Relaxed surfaces of Nb3Sb (Pm-3n)

Miller indices refer to the conventional cell with roughly a = 5.3 Å. A slab's termination, or an adsorbate's site, needn't be the most stable one. Unless it was free, the lattice is the bulk crystal's, which may come from another functional.

A (100) slab (36 Nb and 12 Sb atoms), relaxed in r2SCAN:
48
Lattice="7.4684 0 0 0 7.4684 0 0 0 30.6229" pbc="T T F"
Nb 1.867 1.867 7.608
Sb 7.396 3.807 8.527
Sb 3.807 7.396 8.527
Nb 6.626 0.964 8.867
Nb 4.577 2.77 8.867
Nb 2.77 4.577 8.867
Nb 0.964 6.626 8.867
Nb 5.601 5.601 9.896
Nb 1.867 1.867 10.05
Nb 4.664 0.928 11.31
Nb 6.539 2.806 11.31
Nb 0.928 4.664 11.31
Nb 2.806 6.539 11.31
Sb 3.755 3.755 11.425
Sb 7.448 7.448 11.425
Nb 5.601 5.601 12.647
Nb 1.867 1.867 12.674
Nb 6.533 0.935 14.014
Nb 4.67 2.799 14.014
Sb 7.467 3.735 13.969
Nb 2.799 4.67 14.014
Nb 0.935 6.533 14.014
Sb 3.735 7.467 13.969
Nb 1.867 1.867 15.326
Nb 5.601 5.601 15.297
Nb 4.669 0.936 16.609
Nb 6.534 2.798 16.609
Nb 0.936 4.669 16.609
Nb 2.798 6.534 16.609
Sb 0.001 0.001 16.654
Sb 3.733 3.733 16.654
Nb 5.601 5.601 17.948
Nb 1.867 1.867 17.976
Sb 3.714 0.021 19.198
Sb 0.021 3.714 19.198
Nb 6.54 0.93 19.313
Nb 4.663 2.805 19.313
Nb 2.805 4.663 19.313
Nb 0.93 6.54 19.313
Nb 5.601 5.601 20.573
Nb 1.867 1.867 20.727
Nb 4.698 0.842 21.756
Nb 6.504 2.892 21.756
Nb 0.842 4.698 21.756
Nb 2.892 6.504 21.756
Sb 0.072 0.072 22.096
Sb 3.662 3.662 22.096
Nb 5.601 5.601 23.015

A (100) slab (18 Nb and 6 Sb atoms), relaxed in r2SCAN with the first 8 atoms held:
24
Lattice="5.281 0 0 0 5.281 0 0 0 29.3027" pbc="T T F"
Sb 0 0 12.671
Nb 2.64 1.32 12.671
Nb 2.64 3.961 12.671
Nb 0 2.64 13.991
Nb 1.32 0 15.311
Nb 3.961 0 15.311
Sb 2.64 2.64 15.311
Nb 0 2.64 16.632
Sb 0 0 7.288
Nb 2.64 1.371 7.588
Nb 2.64 3.91 7.588
Nb 0 2.64 8.55
Nb 1.316 0 10.01
Nb 3.965 0 10.01
Sb 2.64 2.64 10.11
Nb 0 2.64 11.33
Sb 0 0 17.907
Nb 2.64 1.33 17.981
Nb 2.64 3.951 17.981
Nb 0 2.64 19.289
Nb 1.264 0 20.515
Nb 4.017 0 20.515
Sb 2.64 2.64 20.689
Nb 0 2.64 21.758

A (110) slab (18 Nb and 6 Sb atoms), relaxed in r2SCAN with the first 8 atoms held:
24
Lattice="5.281 0 0 0 7.4684 0 0 0 25.0491" pbc="T T F"
Sb 2.64 0 11.124
Sb 0 3.734 11.124
Nb 2.64 4.668 12.058
Nb 0 6.535 12.058
Nb 1.32 1.867 12.991
Nb 3.961 1.867 12.991
Nb 0 4.668 13.925
Nb 2.64 6.535 13.925
Sb 0 0.066 7.482
Sb 2.64 3.669 7.482
Nb 2.64 0.795 8.302
Nb 0 2.939 8.302
Nb 1.32 5.601 9.311
Nb 3.961 5.601 9.311
Nb 0 1.01 10.204
Nb 2.64 2.724 10.204
Sb 0 0.019 14.793
Sb 2.64 3.715 14.793
Nb 2.64 0.989 16.005
Nb 0 2.745 16.005
Nb 1.32 5.601 16.586
Nb 3.961 5.601 16.586
Nb 0 0.71 17.501
Nb 2.64 3.024 17.501

A (211) slab (30 Nb and 10 Sb atoms), relaxed in r2SCAN:
40
Lattice="7.4684 0 0 0 9.1469 0 0 0 24.4818" pbc="T T F"
Nb 2.708 3.873 7.682
Nb 4.76 8.446 7.682
Sb 7.4 2.975 7.849
Sb 0.069 7.549 7.849
Nb 2.081 0.578 7.974
Nb 5.387 5.152 7.974
Nb 4.534 2.332 8.55
Nb 2.934 6.905 8.55
Nb 6.493 0.732 9.508
Nb 0.976 5.305 9.508
Nb 1.872 2.251 10.022
Nb 5.597 6.824 10.022
Sb 3.725 4.571 10.215
Sb 3.743 9.145 10.215
Nb 6.532 3.825 10.598
Nb 0.936 8.398 10.598
Nb 4.696 2.275 11.679
Nb 2.772 6.848 11.679
Sb 0 1.524 12.241
Nb 1.804 3.811 12.241
Sb 0 6.098 12.241
Nb 5.665 8.385 12.241
Nb 2.772 0.774 12.802
Nb 4.696 5.348 12.802
Nb 6.532 3.798 13.883
Nb 0.936 8.371 13.883
Sb 3.725 3.051 14.267
Sb 3.743 7.625 14.267
Nb 5.597 0.798 14.46
Nb 1.872 5.372 14.46
Nb 0.976 2.317 14.974
Nb 6.493 6.891 14.974
Nb 2.934 0.717 15.932
Nb 4.534 5.29 15.932
Nb 5.387 2.471 16.508
Nb 2.081 7.044 16.508
Sb 0.069 0.074 16.632
Sb 7.4 4.647 16.632
Nb 2.708 3.75 16.8
Nb 4.76 8.323 16.8

A (210) slab (60 Nb and 20 Sb atoms), relaxed in r2SCAN:
80
Lattice="5.281 0 0 0 23.6172 0 0 0 26.5886" pbc="T T F"
Sb 0 23.544 7.401
Nb 0 4.88 8.276
Sb 2.64 15.284 8.342
Nb 0 16.592 8.265
Sb 2.64 3.551 8.373
Nb 2.64 0.326 8.527
Nb 2.64 6.487 8.645
Nb 2.64 12.225 8.679
Nb 2.64 18.229 8.661
Nb 1.388 21.283 8.697
Nb 3.893 21.283 8.697
Nb 1.417 9.509 8.756
Nb 3.864 9.509 8.756
Nb 0 2.388 9.148
Nb 0 14.226 9.266
Sb 0 7.176 9.799
Sb 0 18.917 9.771
Nb 0 11.81 10.219
Nb 0 0.021 10.332
Nb 2.64 1.757 10.809
Nb 1.322 4.731 10.864
Nb 3.959 4.731 10.864
Nb 2.64 13.564 10.879
Nb 1.322 16.5 10.896
Nb 3.959 16.5 10.896
Nb 2.64 19.483 10.917
Nb 2.64 7.69 10.953
Sb 2.64 22.451 11.002
Sb 2.64 10.66 11.072
Nb 0 21.248 11.505
Nb 0 9.457 11.561
Sb 0 2.382 12.071
Sb 0 14.145 12.135
Nb 0 7.099 12.74
Nb 0 18.899 12.722
Nb 1.309 0.012 13.248
Nb 3.972 0.012 13.248
Nb 2.64 2.964 13.232
Sb 2.64 5.904 13.294
Nb 1.309 11.797 13.341
Nb 3.972 11.797 13.341
Nb 2.64 14.77 13.276
Sb 2.64 17.713 13.294
Nb 2.64 20.656 13.313
Nb 2.64 8.845 13.356
Nb 0 4.71 13.849
Nb 0 16.527 13.866
Sb 0 9.427 14.517
Sb 0 21.281 14.453
Nb 0 2.352 15.027
Nb 0 14.177 15.083
Sb 2.64 1.148 15.517
Nb 2.64 4.119 15.635
Sb 2.64 12.975 15.587
Nb 1.322 7.077 15.724
Nb 3.959 7.077 15.724
Nb 2.64 15.943 15.671
Nb 1.322 18.926 15.693
Nb 3.959 18.926 15.693
Nb 2.64 21.862 15.71
Nb 2.64 10.052 15.78
Nb 0 11.787 16.256
Nb 0 -0.001 16.37
Sb 0 4.633 16.79
Sb 0 16.509 16.817
Nb 0 21.2 17.323
Nb 0 9.42 17.441
Nb 1.417 2.299 17.833
Nb 3.864 2.299 17.833
Nb 2.64 5.321 17.943
Nb 1.388 14.143 17.892
Nb 3.893 14.143 17.892
Nb 2.64 17.197 17.928
Nb 2.64 23.201 17.909
Nb 2.64 11.482 18.062
Sb 2.64 8.258 18.216
Sb 2.64 20.141 18.247
Nb 0 6.928 18.313
Nb 0 18.834 18.324
Sb 0 11.882 19.188

A (111) slab (48 Nb and 16 Sb atoms), relaxed in r2SCAN:
64
Lattice="7.4684 0 0 0 12.9357 0 0 0 26.9759" pbc="T T F"
Nb 5.847 0.231 7.636
Nb 1.035 1.284 7.641
Nb 0.618 11.349 7.642
Sb 3.769 2.267 8.092
Sb 7.442 8.554 8.132
Nb 2.716 12.29 8.928
Nb 6.711 2.623 8.996
Nb 1.681 4.416 9.012
Nb 6.53 5.762 9.035
Nb 2.882 9.229 8.995
Nb 5.606 10.916 8.965
Sb 3.711 6.476 9.596
Sb 0.024 12.907 9.927
Nb 4.682 0.53 10.396
Nb 1.862 2.178 10.383
Nb 4.734 3.781 10.422
Nb 0.861 6.94 10.417
Nb 5.551 8.691 10.439
Nb 0.97 10.209 10.405
Sb 7.467 4.284 11.312
Sb 3.73 10.807 11.257
Nb 2.79 4.868 11.914
Nb 5.598 6.459 11.888
Nb 2.782 8.099 11.902
Nb 1.925 0.015 12.015
Nb 6.521 1.645 12.001
Nb 6.526 11.24 12.004
Sb 3.741 2.197 12.707
Sb 7.457 8.576 12.746
Nb 0.961 2.65 13.5
Nb 5.56 4.352 13.507
Nb 0.941 5.94 13.499
Nb 4.676 9.151 13.477
Nb 1.826 10.74 13.469
Nb 4.695 12.442 13.476
Sb 3.723 6.516 14.23
Sb 0.007 12.894 14.269
Nb 2.787 0.511 14.975
Nb 5.659 2.141 14.96
Nb 2.792 3.852 14.972
Nb 6.516 6.993 15.074
Nb 1.864 8.632 15.087
Nb 6.525 10.224 15.062
Sb 7.464 4.284 15.719
Sb 3.733 10.808 15.664
Nb 1.817 6.401 16.537
Nb 0.947 1.626 16.58
Nb 4.704 4.882 16.571
Nb 4.595 8.152 16.559
Nb 1 11.31 16.554
Nb 5.596 12.914 16.593
Sb 3.758 2.185 17.049
Sb 7.445 8.615 17.38
Nb 2.795 9.33 17.941
Nb 6.45 2.801 18.048
Nb 1.872 4.175 18.011
Nb 6.616 5.863 17.981
Nb 5.415 10.675 17.964
Nb 2.977 12.469 17.979
Sb 3.708 6.538 18.844
Sb 0.035 12.825 18.883
Nb 4.769 0.872 19.335
Nb 2.112 1.924 19.34
Nb 4.352 3.743 19.334

A (221) slab (72 Nb and 24 Sb atoms), relaxed in r2SCAN:
96
Lattice="11.8086 0 0 -4.7234 14.1703 0 0 0 25.3419" pbc="T T F"
Sb 1.191 0.361 7.449
Nb 5.8 13.083 7.617
Nb 8.272 6.019 7.688
Nb 8.221 0.543 8.101
Nb 5.897 7.65 8.123
Sb 2.494 4.738 8.216
Sb 0.048 11.779 8.254
Nb -0.382 4.578 8.449
Nb 5.68 4.809 8.369
Nb -2.857 11.718 8.377
Nb 3.265 11.86 8.375
Nb 10.536 1.508 8.82
Nb 8.16 8.628 8.855
Nb 3.488 0.267 9.137
Sb 5.878 1.965 9.113
Nb 8.322 3.878 9.141
Sb 3.517 9.032 9.125
Nb 5.956 10.95 9.145
Nb 1.112 7.316 9.191
Nb 1.136 2.376 9.594
Nb -1.234 9.447 9.647
Nb -1.734 6.263 9.909
Nb 4.226 6.256 10.004
Nb -4.133 13.318 10.029
Nb 1.844 13.33 9.983
Sb 7.146 6.307 10.274
Sb 4.764 13.385 10.255
Nb 3.532 3.123 10.483
Nb 1.145 10.189 10.472
Nb 1.174 5.362 10.828
Nb -1.23 12.453 10.826
Nb 8.267 1.777 10.887
Nb 5.906 8.855 10.893
Sb -1.177 3.554 10.98
Sb 8.263 10.621 10.974
Nb 5.905 3.925 11.32
Nb 3.521 11.011 11.323
Sb 2.393 0.792 11.781
Nb 5.323 0.775 11.798
Nb 11.28 0.828 11.79
Nb 2.958 7.847 11.799
Sb 0.032 7.861 11.799
Nb 8.938 7.91 11.782
Nb 8.284 4.66 12.268
Nb 5.915 11.748 12.251
Nb 1.25 3.334 12.621
Nb -1.128 10.418 12.596
Sb 3.562 5.116 12.678
Nb 5.851 6.901 12.746
Sb 1.161 12.203 12.664
Nb 3.474 13.985 12.721
Nb -1.191 5.571 13.091
Nb -3.56 12.659 13.073
Nb 4.124 2.374 13.544
Nb 1.765 9.473 13.543
Sb 4.691 9.458 13.543
Nb 9.975 2.32 13.552
Sb 7.054 2.357 13.561
Nb 7.594 9.41 13.56
Nb 1.202 6.309 14.019
Nb -1.181 13.394 14.022
Sb 8.269 6.699 14.368
Nb -1.183 8.465 14.449
Sb 5.901 13.766 14.362
Nb 1.18 1.372 14.455
Nb 5.954 4.866 14.516
Nb 3.549 11.958 14.514
Nb 5.915 0.026 14.859
Nb 3.579 7.13 14.87
Sb -0.04 3.934 15.087
Sb -2.422 11.012 15.068
Nb 8.856 4.002 15.312
Nb 0.497 11.064 15.338
Nb 2.879 3.989 15.359
Nb 6.458 11.057 15.433
Nb 8.311 0.773 15.748
Nb 5.958 7.872 15.695
Sb 3.569 1.184 16.229
Nb 5.959 2.882 16.205
Nb -1.232 6.37 16.197
Sb 1.206 8.288 16.217
Nb 3.611 10.004 16.151
Nb -3.599 13.442 16.201
Nb 10.719 1.641 16.522
Nb 8.373 8.691 16.487
Nb 5.106 12.742 16.893
Nb 1.459 5.459 16.967
Nb 7.58 5.602 16.965
Nb -0.957 12.51 16.973
Sb 4.675 5.54 17.088
Sb 2.229 12.581 17.125
Nb 1.226 2.606 17.241
Nb -1.174 9.67 17.219
Nb -1.077 4.236 17.725
Nb -3.548 11.3 17.654
Sb 8.256 2.788 17.893

A (321) slab (48 Nb and 16 Sb atoms), relaxed in r2SCAN with the first 24 atoms held:
64
Lattice="9.1469 0 0 3.049 11.4082 0 0 0 26.0712" pbc="T T F"
Nb 8.385 5.093 11.271
Nb 6.86 7.945 11.271
Nb 2.287 1.222 11.624
Nb 3.811 6.926 11.624
Sb 4.573 9.778 11.624
Sb 9.147 9.778 11.624
Nb 8.385 0.204 11.977
Nb 6.86 3.056 11.977
Nb 5.336 1.019 12.683
Nb 3.811 3.871 12.683
Nb 0.762 2.852 13.036
Sb 1.524 5.704 13.036
Sb 6.098 5.704 13.036
Nb 2.287 8.556 13.036
Nb 8.385 7.538 13.388
Nb 6.86 10.39 13.388
Nb 5.336 8.352 14.094
Nb 3.811 11.204 14.094
Sb 3.049 1.63 14.447
Sb 7.622 1.63 14.447
Nb 8.385 4.482 14.447
Nb 9.909 10.186 14.447
Nb 5.336 3.463 14.8
Nb 3.811 6.315 14.8
Sb 10.561 10.593 7.432
Nb 8.518 1.882 7.662
Nb 5.111 1.1 7.905
Nb 3.862 3.864 8.027
Nb 9.72 4.45 8.433
Nb 2.304 1.955 8.579
Sb 7.595 6.47 8.726
Sb 3.032 6.58 8.757
Nb 6.879 3.499 8.862
Nb 8.52 9.219 8.907
Nb 5.338 8.447 9.224
Nb 3.82 11.275 9.203
Nb 6.842 0.685 9.832
Nb 11.453 9.2 9.905
Nb 6.92 10.965 10.074
Nb 5.326 5.275 10.165
Sb 4.564 2.439 10.338
Sb 9.159 2.437 10.342
Nb 2.253 4.287 10.491
Nb 9.895 7.149 10.557
Nb 2.308 4.245 15.51
Nb 9.94 7.133 15.587
Sb 3.048 8.99 15.722
Sb 7.605 8.984 15.731
Nb 5.285 0.44 15.865
Nb 6.868 6.154 15.905
Nb 0.752 2.203 16.127
Nb 5.354 10.81 16.356
Nb 8.344 0.158 16.854
Nb 6.974 2.94 16.917
Nb 3.807 2.117 17.173
Nb 5.277 7.905 17.224
Sb 9.208 4.817 17.323
Sb 4.605 4.919 17.312
Nb 9.89 9.482 17.485
Nb 2.504 6.982 17.638
Nb 8.311 7.511 18.027
Nb 7.133 10.158 18.238
Nb 3.761 9.547 18.372
Sb 6.08 0.804 18.642

A (310) slab (84 Nb and 28 Sb atoms), relaxed in r2SCAN:
112
Lattice="5.281 0 0 0 33.3998 0 0 0 26.4699" pbc="T T F"
Nb 1.4 30.913 7.767
Nb 3.881 30.913 7.767
Nb 2.64 17.318 7.895
Nb 2.64 0.226 7.988
Sb 2.64 3.272 8.005
Sb 2.64 20.177 7.966
Nb 0 4.565 8.093
Sb 0 11.555 8.114
Nb 0 21.444 8.102
Sb 0 28.364 8.26
Nb 2.64 6.139 8.696
Nb 0 18.894 8.695
Nb 0 2.107 8.799
Nb 2.64 22.996 8.765
Nb 1.388 9.148 9.122
Nb 3.893 9.148 9.122
Nb 2.64 11.778 9.272
Nb 1.397 25.986 9.3
Nb 3.884 25.986 9.3
Nb 0 16.447 9.449
Nb 0 32.982 9.418
Nb 2.64 28.78 9.501
Sb 2.64 14.998 9.611
Sb 0 6.67 9.891
Sb 0 23.499 9.948
Nb 0 13.733 10.167
Nb 2.64 18.018 10.223
Sb 2.64 31.737 10.151
Nb 2.64 1.246 10.319
Nb 0 30.47 10.444
Nb 1.323 4.138 10.7
Nb 3.958 4.138 10.7
Nb 1.322 20.926 10.681
Nb 3.959 20.926 10.681
Nb 0 11.254 11.038
Nb 2.64 7.066 11.1
Nb 2.64 23.85 11.19
Nb 0 28.003 11.279
Sb 0 1.639 11.632
Sb 2.64 9.995 11.557
Sb 0 18.423 11.55
Nb 2.64 12.91 11.751
Sb 2.64 26.78 11.78
Nb 0 8.751 11.916
Nb 0 25.484 12.053
Nb 2.64 29.635 12.147
Nb 1.328 15.842 12.19
Nb 3.953 15.842 12.19
Nb 1.31 32.551 12.534
Nb 3.971 32.551 12.534
Nb 2.64 2.098 12.843
Nb 0 6.255 12.814
Nb 2.64 18.821 12.755
Nb 0 22.963 12.852
Sb 0 13.367 13.081
Sb 2.64 5.01 13.235
Sb 2.64 21.71 13.235
Sb 0 30.053 13.388
Nb 2.64 7.922 13.627
Nb 0 20.456 13.618
Nb 0 3.765 13.656
Nb 2.64 24.599 13.715
Nb 1.31 10.869 13.936
Nb 3.971 10.869 13.936
Nb 2.64 13.784 14.323
Nb 1.328 27.578 14.28
Nb 3.953 27.578 14.28
Nb 0 17.936 14.417
Nb 0 1.269 14.554
Sb 2.64 16.64 14.69
Nb 2.64 30.51 14.719
Sb 0 8.38 14.838
Sb 2.64 0.025 14.912
Sb 0 24.997 14.92
Nb 0 15.417 15.191
Nb 2.64 19.57 15.28
Nb 2.64 2.954 15.37
Nb 0 32.165 15.432
Nb 1.323 5.882 15.77
Nb 3.958 5.882 15.77
Nb 1.322 22.494 15.789
Nb 3.959 22.494 15.789
Nb 0 12.95 16.026
Nb 2.64 8.774 16.151
Nb 2.64 25.402 16.247
Sb 2.64 11.683 16.319
Nb 0 29.686 16.303
Sb 0 19.92 16.522
Sb 0 3.35 16.579
Sb 2.64 28.422 16.859
Nb 2.64 14.64 16.969
Nb 0 26.973 17.021
Nb 0 10.438 17.052
Nb 1.397 17.433 17.17
Nb 3.884 17.433 17.17
Nb 2.64 31.641 17.198
Nb 1.388 0.872 17.348
Nb 3.893 0.872 17.348
Nb 0 7.913 17.671
Nb 2.64 20.424 17.705
Nb 2.64 3.881 17.774
Nb 0 24.526 17.775
Sb 0 15.056 18.21
Nb 0 5.455 18.377
Nb 0 21.975 18.368
Sb 0 31.864 18.356
Sb 2.64 6.748 18.465
Nb 2.64 9.794 18.482
Sb 2.64 23.243 18.504
Nb 2.64 26.102 18.575
Nb 1.4 12.507 18.703
Nb 3.881 12.507 18.703

A (321) slab (96 Nb and 32 Sb atoms), relaxed in r2SCAN:
128
Lattice="9.1469 0 0 -3.049 22.8164 0 0 0 26.7769" pbc="T T F"
Nb 5.014 20.707 7.62
Nb 6.954 0.595 7.776
Nb 2.357 21.535 8.231
Nb 3.759 1.444 8.299
Sb 1.405 3.167 8.321
Sb 6.081 3.35 8.351
Sb 4.468 14.665 8.358
Nb 0.666 0.114 8.574
Sb -0.017 14.722 8.559
Nb 2.357 5.954 8.68
Nb 5.366 17.365 8.67
Nb 3.924 11.849 8.801
Nb 8.239 5.263 8.866
Nb 2.126 16.656 8.877
Nb 6.983 7.901 9.02
Nb 0.754 19.292 8.967
Nb 3.69 8.673 9.544
Nb -2.43 20.12 9.476
Nb 5.431 6.014 9.581
Nb -0.769 17.38 9.632
Sb 1.485 10.595 9.705
Nb 8.387 1.958 9.826
Sb 6.143 10.562 9.827
Nb 3.796 19.11 9.763
Nb 0.848 7.583 9.861
Sb -0.019 21.944 9.874
Nb 2.276 13.446 9.953
Nb 3.795 3.901 10.115
Sb 4.541 21.948 10.11
Nb 5.34 1.009 10.184
Nb -0.868 12.526 10.232
Nb 6.829 15.361 10.258
Nb 0.777 4.711 10.836
Nb 2.314 1.803 10.854
Nb 5.314 13.245 10.891
Nb 3.741 16.105 10.887
Nb 6.902 3.667 11.243
Nb -0.726 9.347 11.164
Nb 2.224 20.717 11.289
Sb 3.086 6.495 11.355
Sb 7.667 6.506 11.371
Nb 0.789 15.06 11.356
Sb 1.504 17.91 11.361
Sb 6.013 17.952 11.364
Nb 5.356 8.333 11.568
Nb 3.79 11.212 11.592
Nb -0.807 19.73 11.639
Nb -2.274 22.599 11.632
Nb 2.325 9.174 12.265
Nb 0.763 12.082 12.258
Nb 6.816 0.68 12.396
Nb 5.348 20.555 12.424
Sb 0.023 2.428 12.646
Sb 4.531 2.484 12.646
Nb 5.353 5.3 12.626
Nb 6.853 11.013 12.66
Sb -1.543 13.856 12.711
Nb -0.826 16.713 12.66
Nb 0.773 22.429 12.692
Sb 3.073 13.837 12.764
Nb 2.279 4.249 13.023
Nb 0.788 7.15 13.002
Nb 5.33 15.663 13.037
Nb 3.748 18.562 13.065
Nb 8.448 5.069 13.712
Nb 6.866 7.968 13.739
Nb 2.261 16.481 13.775
Nb 0.77 19.383 13.754
Sb -0.024 9.795 14.013
Nb 2.276 1.202 14.085
Nb 3.875 6.918 14.116
Sb 4.592 9.775 14.066
Nb 5.343 12.618 14.117
Sb -1.482 21.148 14.131
Sb 3.026 21.203 14.131
Nb -2.304 18.331 14.151
Nb 8.428 0.135 14.38
Nb 6.848 3.077 14.353
Nb 2.286 11.549 14.519
Nb 0.724 14.457 14.512
Nb 5.323 1.032 15.145
Nb 3.856 3.901 15.138
Nb -0.741 12.42 15.185
Nb 6.84 15.298 15.209
Sb 1.545 5.722 15.416
Sb 6.183 5.68 15.413
Nb 2.26 8.572 15.421
Sb -0.037 17.137 15.422
Sb 4.529 17.125 15.406
Nb 0.825 2.914 15.488
Nb 5.294 19.964 15.534
Nb 3.775 14.285 15.613
Nb -0.692 7.526 15.89
Nb 6.882 10.386 15.886
Nb 2.272 18.921 15.941
Nb 0.735 21.828 15.923
Nb 5.367 8.27 16.519
Nb 3.917 11.105 16.545
Nb -2.292 22.622 16.593
Sb 7.654 1.683 16.667
Nb -0.746 19.731 16.662
Nb 0.773 10.185 16.824
Sb 3.068 1.687 16.903
Sb 6.053 13.069 16.95
Nb 2.2 16.048 16.916
Nb 8.4 4.521 17.014
Nb 3.808 21.673 16.95
Nb 3.818 6.251 17.145
Sb 1.564 13.036 17.072
Nb -0.641 14.959 17.233
Nb 6.764 17.617 17.196
Nb 5.479 3.511 17.301
Nb 2.295 4.34 17.81
Nb 5.213 15.73 17.757
Nb 0.923 6.976 17.9
Nb 3.957 18.369 17.911
Nb -0.875 11.783 17.975
Nb 6.83 6.266 18.107
Nb 0.692 17.677 18.097
Nb 5.432 0.701 18.203
Sb 3.066 8.909 18.218
Sb 7.728 8.966 18.419
Sb 6.115 20.282 18.426
Nb 0.692 2.097 18.546
Sb 1.644 20.464 18.456
Nb -0.71 22.187 18.478
Nb 8.29 0.219 19.001
Nb 7.182 2.925 19.157
